Relaxed structures from a DFT study of interstitial H in amorphous In-Ga oxide (In:Ga = 3:1)

They can include metastable forms and reference structures, such as a clean host or a free molecule. Learned potentials proposed many of the starting structures, and made any amorphous part.

A periodic cell (Ga18HIn54O108, charge -1), relaxed in r2SCAN:
181
Lattice="13.3577 0 0 0 13.3577 0 0 0 13.3577" pbc="T T T"
Ga 11.69 10.328 0.036
O 8.801 2.341 0.127
In 8.368 6.776 0.069
In 1.107 8.717 0.052
O 0.162 10.542 0.221
In 13.293 4.694 0.319
H 9.001 12.194 0.432
O 8.179 12.732 0.441
O 11.62 8.546 0.483
O 8.074 8.777 0.48
O 11.595 5.92 0.563
O 2.886 10.108 0.695
O 6.494 5.915 0.759
O 11.746 3.085 0.907
O 10.639 11.539 0.912
Ga 11.571 13.187 0.874
O 3.539 2.418 1.05
In 10.074 4.392 1.152
In 6.497 11.74 1.336
In 1.356 1.593 1.38
Ga 4.35 9.088 1.353
In 1.459 11.776 1.408
O 13.288 13.301 1.389
O 6.502 2.945 1.533
O 5.041 13.149 1.639
O 1.362 4.507 1.773
O 1.27 7.666 1.771
In 8.177 1.591 1.928
In 2.716 6.082 1.891
O 9.367 6.281 2.029
O 10.487 0.511 2.222
Ga 4.838 3.062 2.244
Ga 8.29 9.087 2.23
O 5.449 10.216 2.247
In 11.385 7.185 2.257
O 4.189 7.549 2.299
O 8.024 10.872 2.648
O 2.279 0.196 2.785
O 9.446 3.26 2.827
O 4.399 4.778 2.821
In 5.906 6.367 2.829
In 11.434 2.278 2.921
In 9.834 11.974 2.942
O 0.189 2.268 3.157
O 9.823 8.603 3.171
O 0.999 10.646 3.21
O 12.057 5.299 3.372
O 7.106 8.134 3.356
In 4.242 0.067 3.567
In 1.141 8.488 3.595
In 0.603 4.319 3.736
O 11.354 10.863 3.658
O 4.879 2.055 3.823
O 1.926 6.067 4.001
O 12.486 7.978 3.958
Ga 7.501 0.398 4.084
In 8.738 6.967 4.172
In 6.276 10.411 4.165
O 6.041 12.576 4.234
O 7.464 5.318 4.253
Ga 13.018 11.319 4.284
O 12.977 13.096 4.538
In 1.351 0.972 4.577
O 8.871 12.661 4.664
O 2.216 3.195 4.769
In 3.492 4.932 4.832
O 10.823 2.264 4.906
O 4.878 6.612 4.949
O 4.367 10.047 4.892
O 7.538 2.075 5.04
In 9.062 3.559 5.012
In 10.947 9.261 4.957
In 12.147 6.197 5.302
Ga 5.765 2.436 5.423
O 2.016 8.747 5.369
O 3.095 13.294 5.445
O 10.364 7.297 5.54
O 7.487 10.33 5.807
O 13.241 4.501 5.936
In 3.956 8.212 5.895
O 12.73 10.272 5.854
In 11.809 0.768 5.951
O 5.066 4.028 5.998
In 3.509 11.37 6.148
O 10.48 4.826 6.185
In 6.425 5.726 6.18
O 7.822 7.336 6.328
Ga 8.843 11.692 6.252
O 0.457 1.478 6.423
O 9.964 10.198 6.553
O 5.574 1.181 6.718
In 1.496 3.268 6.785
O 10.5 12.759 6.793
O 7.991 4.489 6.951
O 2.555 5.18 7.026
Ga 7.228 8.974 7.016
In 0.794 9.222 6.984
O 13.311 7.223 7.065
O 5.396 8.882 7.289
In 11.806 3.82 7.433
In 9.393 6.229 7.372
O 2.069 10.752 7.498
O 7.979 12.598 7.63
O 11.279 1.872 7.725
In 11.485 11.088 7.718
O 4.565 12.1 7.711
In 3.819 0.738 7.847
Ga 1.611 6.552 7.757
O 2.815 7.94 7.81
O 3.133 2.655 7.914
O 13.07 12.487 7.893
Ga 6.803 0.609 7.977
O 5.365 6.131 7.979
In 4.266 4.382 8.128
O 8.182 1.778 8.429
In 9.761 0.427 8.53
O 0.229 3.184 8.501
O 10.276 7.659 8.611
O 7.862 9.064 8.714
O 12.77 9.621 8.698
Ga 1.253 11.866 8.671
In 13.129 1.08 8.806
O 2.115 0.114 8.978
In 7.723 3.745 8.976
In 4.699 7.894 9.016
O 5.711 3.406 9.14
O 11.754 5.195 9.131
In 12.257 7.401 9.111
O 5.518 0.523 9.376
O 10.063 11.487 9.356
O 8.837 5.455 9.476
O 0.897 6.468 9.477
Ga 8.506 10.562 9.608
In 5.075 11.624 9.616
O 11.411 0.319 9.786
In 0.324 4.448 10.086
O 7.09 11.634 10.077
In 8.843 7.627 10.2
O 5.033 9.587 10.321
O 0.913 11.386 10.428
O 4.168 6.704 10.607
Ga 12.936 10.136 10.567
O 0.41 1.365 10.79
In 5.473 2.2 10.788
O 2.203 4.536 10.887
In 10.386 4.828 10.904
O 10.504 2.762 10.999
O 7.622 2.889 11.05
O 12.516 8.398 11.022
O 9.052 0.125 11.103
Ga 10.799 12.586 11.074
In 2.033 0.09 11.174
O 8.673 9.536 11.16
O 3.712 12.026 11.193
In 2.19 6.631 11.319
O 3.51 1.722 11.563
O 10.329 6.829 11.588
O 7.167 7.179 11.596
O 2.105 8.736 11.605
O 11.576 10.968 11.619
Ga 9.08 1.89 11.713
O 12.433 4.344 11.726
In 7.242 12.705 11.821
In 3.669 10.064 11.94
In 12.346 2.182 12.096
O 5.207 4.041 12.148
In 6.786 9.269 12.065
O 6.077 0.93 12.386
In 5.194 6.315 12.405
O 11.326 0.403 12.541
Ga 11.924 7.263 12.476
In 3.026 3.603 12.566
O 0.419 6.677 12.643
O 6.097 11.139 12.728
O 8.917 4.873 12.8
O 4.945 8.542 13.005
O 0.952 2.8 13.096
In 7.088 3.744 13.062
O 3.228 5.773 13.19
In 4.225 0.602 13.299
O 2.236 13.237 13.338

A periodic cell (Ga18HIn54O108, charge -1), relaxed in HSE06:
181
Lattice="13.3577 0 0 0 13.3577 0 0 0 13.3577" pbc="T T T"
In 1.106 8.722 0.049
Ga 11.684 10.315 0.011
O 8.781 2.308 0.113
In 8.309 6.755 0.152
O 0.152 10.53 0.218
In 13.295 4.683 0.292
H 8.987 12.166 0.437
O 11.618 8.537 0.468
O 8.079 8.763 0.519
O 8.166 12.694 0.452
O 11.617 5.913 0.572
O 2.882 10.144 0.682
O 6.431 5.969 0.804
Ga 11.57 13.162 0.848
O 11.752 3.079 0.882
O 10.639 11.521 0.898
O 3.563 2.437 1.05
In 10.102 4.402 1.141
In 6.492 11.717 1.335
In 1.34 1.587 1.369
Ga 4.328 9.136 1.351
In 1.448 11.781 1.375
O 13.289 13.295 1.358
O 6.513 2.962 1.525
O 5.028 13.111 1.636
O 1.333 4.532 1.761
O 1.25 7.7 1.777
In 8.179 1.609 1.924
In 2.668 6.103 1.889
O 9.397 6.271 2.044
O 10.509 0.482 2.208
Ga 4.856 3.101 2.237
In 11.395 7.183 2.254
O 4.1 7.609 2.302
Ga 8.27 9.071 2.273
O 5.477 10.193 2.28
O 8.011 10.86 2.672
O 2.275 0.236 2.758
O 9.481 3.242 2.773
O 4.405 4.809 2.821
In 5.796 6.465 2.803
In 11.44 2.251 2.885
In 9.822 11.97 2.926
O 0.184 2.277 3.137
O 9.811 8.587 3.193
O 0.978 10.677 3.191
O 7.126 8.029 3.347
O 12.074 5.316 3.39
In 4.236 0.112 3.543
In 1.114 8.547 3.582
In 0.604 4.322 3.727
O 11.328 10.867 3.662
O 4.899 2.083 3.811
O 12.481 7.988 3.944
O 1.942 6.034 3.989
Ga 7.525 0.429 4.087
In 8.768 6.924 4.177
In 6.256 10.522 4.207
O 6.037 12.642 4.237
Ga 12.992 11.334 4.268
O 7.662 5.199 4.4
O 12.972 13.105 4.531
In 1.344 0.975 4.554
O 8.865 12.652 4.648
O 2.205 3.205 4.766
In 3.497 4.928 4.827
O 10.821 2.262 4.862
In 9.084 3.578 4.946
O 4.908 6.614 4.936
O 4.374 10.084 4.935
In 10.943 9.256 4.952
O 7.557 2.086 5.06
In 12.142 6.197 5.305
O 2.021 8.722 5.344
Ga 5.779 2.439 5.421
O 3.086 13.279 5.369
O 10.385 7.293 5.551
O 7.482 10.34 5.819
O 12.733 10.274 5.828
In 11.811 0.797 5.927
O 13.231 4.513 5.949
In 3.971 8.224 5.881
O 5.081 4.039 5.977
O 10.453 4.807 6.203
In 6.449 5.726 6.196
In 3.485 11.412 6.154
Ga 8.851 11.702 6.244
O 7.831 7.342 6.318
O 0.454 1.486 6.385
O 9.98 10.222 6.533
O 5.57 1.213 6.741
In 1.488 3.261 6.775
O 10.52 12.777 6.775
O 2.548 5.167 7.025
Ga 7.235 8.966 7.017
In 0.79 9.224 6.95
O 7.958 4.557 7.102
O 13.325 7.236 7.067
O 5.407 8.852 7.284
In 11.81 3.831 7.431
In 9.373 6.213 7.384
O 2.035 10.768 7.463
O 7.998 12.65 7.6
O 11.289 1.885 7.7
Ga 1.622 6.555 7.745
In 11.482 11.104 7.709
O 4.535 12.116 7.726
O 2.823 7.941 7.783
In 3.847 0.757 7.919
O 3.134 2.652 7.885
O 13.064 12.498 7.932
Ga 6.815 0.643 7.982
O 5.323 6.126 7.958
In 4.28 4.359 8.088
In 9.756 0.455 8.477
O 8.181 1.801 8.469
O 0.234 3.162 8.503
O 10.274 7.605 8.629
O 7.888 9.049 8.707
O 12.75 9.623 8.667
Ga 1.256 11.866 8.676
In 13.093 1.079 8.822
O 2.134 0.101 8.995
In 7.696 3.766 9.039
In 4.68 7.879 9.004
O 11.779 5.183 9.122
In 12.261 7.396 9.097
O 5.681 3.427 9.191
O 10.056 11.474 9.347
O 5.53 0.53 9.381
O 0.912 6.457 9.466
O 8.841 5.445 9.567
Ga 8.509 10.536 9.618
In 5.084 11.601 9.607
O 11.355 0.346 9.769
In 0.345 4.448 10.064
O 7.093 11.624 10.072
In 8.858 7.591 10.236
O 5.008 9.576 10.287
O 0.918 11.35 10.414
Ga 12.919 10.13 10.535
O 4.167 6.724 10.626
O 0.394 1.31 10.797
In 5.469 2.19 10.808
O 2.187 4.539 10.924
In 10.425 4.818 10.887
O 10.503 2.769 11.043
O 12.528 8.391 10.997
Ga 10.781 12.582 11.049
O 9.041 0.1 11.142
O 7.61 2.863 11.066
In 2.053 0.086 11.173
O 8.664 9.501 11.162
O 3.712 11.995 11.166
In 2.191 6.624 11.325
O 3.515 1.728 11.576
O 10.379 6.792 11.569
O 7.168 7.169 11.648
O 2.122 8.713 11.632
O 11.575 10.968 11.598
Ga 9.082 1.868 11.711
O 12.466 4.319 11.703
In 7.235 12.684 11.825
In 3.674 10.044 11.913
In 12.355 2.17 12.096
In 6.81 9.242 12.114
O 5.221 4.048 12.173
O 6.052 0.891 12.378
In 5.184 6.313 12.413
O 11.343 0.388 12.521
Ga 11.938 7.258 12.469
In 3.036 3.608 12.577
O 0.424 6.682 12.643
O 6.126 11.113 12.732
O 8.883 4.883 12.857
O 4.941 8.568 13.018
O 0.966 2.79 13.099
In 7.101 3.717 13.051
O 3.23 5.772 13.207
In 4.221 0.623 13.325
O 2.251 13.236 13.324

A periodic cell (Ga18In54O108), relaxed in r2SCAN:
180
Lattice="13.3577 0 0 0 13.3577 0 0 0 13.3577" pbc="T T T"
In 8.428 6.726 0.008
In 1.043 8.736 0.025
Ga 11.677 10.386 0.046
O 0.16 10.597 0.098
O 8.813 2.437 0.25
In 13.281 4.746 0.32
O 11.562 5.95 0.512
O 11.668 8.588 0.477
O 8.173 8.705 0.46
O 2.845 10.119 0.647
O 6.512 5.874 0.702
O 11.777 3.154 0.95
O 10.692 11.624 0.923
O 3.509 2.428 1.005
Ga 11.586 13.265 1.027
In 10.049 4.337 1.09
Ga 4.316 9.138 1.324
In 1.35 1.608 1.383
In 1.436 11.787 1.356
In 6.507 11.866 1.49
O 13.321 13.32 1.472
O 6.476 2.927 1.595
O 4.885 13.117 1.629
O 8.037 13.196 1.709
O 1.366 4.559 1.756
O 1.275 7.709 1.754
In 2.712 6.13 1.866
O 9.351 6.19 1.99
In 8.173 1.79 2.182
Ga 4.769 3.058 2.213
In 11.386 7.15 2.23
O 4.215 7.564 2.225
Ga 8.313 8.994 2.218
O 5.403 10.256 2.213
O 10.558 0.648 2.358
O 7.959 10.698 2.706
O 2.251 0.217 2.82
O 4.394 4.789 2.783
In 5.892 6.348 2.776
In 9.577 12.108 2.786
O 9.45 3.312 2.908
In 11.47 2.404 3.01
O 9.852 8.491 3.125
O 0.849 10.674 3.131
O 0.212 2.32 3.172
O 7.13 8.003 3.321
O 12.055 5.285 3.374
In 4.194 0.064 3.565
In 1.1 8.562 3.563
In 0.634 4.367 3.729
O 11.117 11.008 3.704
O 4.758 2.072 3.789
O 12.475 7.978 3.927
O 1.956 6.1 3.993
In 8.776 6.855 4.143
In 6.261 10.297 4.128
Ga 12.853 11.374 4.185
O 7.521 5.203 4.308
O 5.894 12.466 4.301
O 12.953 13.128 4.549
In 1.321 0.991 4.582
O 7.492 1.946 4.641
O 8.734 12.644 4.619
O 2.22 3.229 4.768
In 3.503 4.941 4.812
O 4.34 9.972 4.845
O 4.918 6.585 4.924
In 10.912 9.265 4.869
O 10.833 2.346 5.011
In 9.024 3.545 5.087
Ga 7.172 0.092 5.23
Ga 5.783 2.497 5.263
In 12.146 6.219 5.3
O 1.995 8.774 5.336
O 10.36 7.298 5.527
O 3.071 13.307 5.512
O 7.548 10.186 5.719
O 12.682 10.299 5.776
O 13.241 4.534 5.933
In 3.927 8.156 5.858
In 11.787 0.759 5.958
O 5.079 4.014 5.96
In 3.501 11.312 6.09
Ga 8.935 11.578 6.122
O 10.469 4.847 6.231
In 6.452 5.668 6.191
O 0.435 1.512 6.425
O 7.848 7.24 6.369
O 5.744 1.148 6.524
O 9.987 10.122 6.547
In 1.496 3.299 6.773
O 10.424 12.768 6.765
O 7.958 4.264 6.926
In 0.743 9.26 6.915
O 2.565 5.189 7.043
Ga 7.228 8.901 6.974
O 7.63 12.726 6.954
O 13.311 7.256 7.059
O 5.397 8.844 7.226
In 11.813 3.802 7.406
In 9.436 6.235 7.41
O 2.046 10.76 7.462
In 3.77 0.704 7.635
O 4.589 12.098 7.617
Ga 1.616 6.579 7.747
In 11.46 11.084 7.687
O 11.295 1.843 7.787
O 3.177 2.63 7.814
O 2.838 7.944 7.777
O 13.025 12.516 7.859
O 5.381 6.104 7.973
Ga 6.741 0.536 8.072
In 4.286 4.358 8.111
O 0.235 3.206 8.489
In 9.862 0.391 8.586
O 8.182 1.578 8.577
O 10.268 7.697 8.642
Ga 1.216 11.876 8.623
O 7.793 9.047 8.697
O 12.756 9.669 8.684
In 13.147 1.092 8.812
O 2.132 0.094 8.936
In 7.771 3.646 8.991
In 4.719 7.909 8.978
O 5.747 3.373 9.111
O 11.745 5.218 9.109
In 12.263 7.44 9.098
O 9.852 11.575 9.103
O 5.358 0.574 9.3
O 8.834 5.418 9.423
O 0.894 6.503 9.465
Ga 8.398 10.588 9.537
In 4.978 11.663 9.563
O 7.077 11.894 9.79
O 11.456 0.229 9.873
In 0.319 4.49 10.06
In 8.815 7.68 10.191
O 4.996 9.662 10.257
O 0.912 11.416 10.399
O 4.178 6.766 10.599
Ga 12.916 10.183 10.569
O 0.437 1.411 10.766
In 5.435 2.218 10.781
O 2.211 4.553 10.851
In 10.387 4.846 10.878
O 10.506 2.756 11.028
O 12.484 8.439 11.004
In 2.033 0.099 11.136
O 7.619 2.835 11.083
O 8.608 9.64 11.105
In 2.19 6.644 11.304
O 3.767 12.051 11.264
Ga 10.887 12.71 11.326
O 9.121 0.109 11.431
O 3.494 1.733 11.549
O 10.277 6.868 11.59
O 7.174 7.213 11.579
O 2.049 8.739 11.567
O 11.505 10.988 11.591
O 12.432 4.386 11.707
In 7.235 12.741 11.693
Ga 9.099 1.947 11.846
In 3.607 10.034 11.869
In 12.406 2.249 12.099
O 5.202 4.031 12.138
In 6.858 9.28 12.196
O 6.063 0.905 12.353
In 5.208 6.324 12.368
In 3.001 3.619 12.548
Ga 11.898 7.305 12.455
O 0.402 6.702 12.62
O 11.464 0.505 12.676
O 8.919 4.843 12.704
O 6.517 11.238 12.851
O 4.963 8.643 12.967
O 0.948 2.844 13.103
In 7.061 3.742 13.095
O 3.24 5.802 13.159
In 4.194 0.576 13.261
O 2.187 13.27 13.305
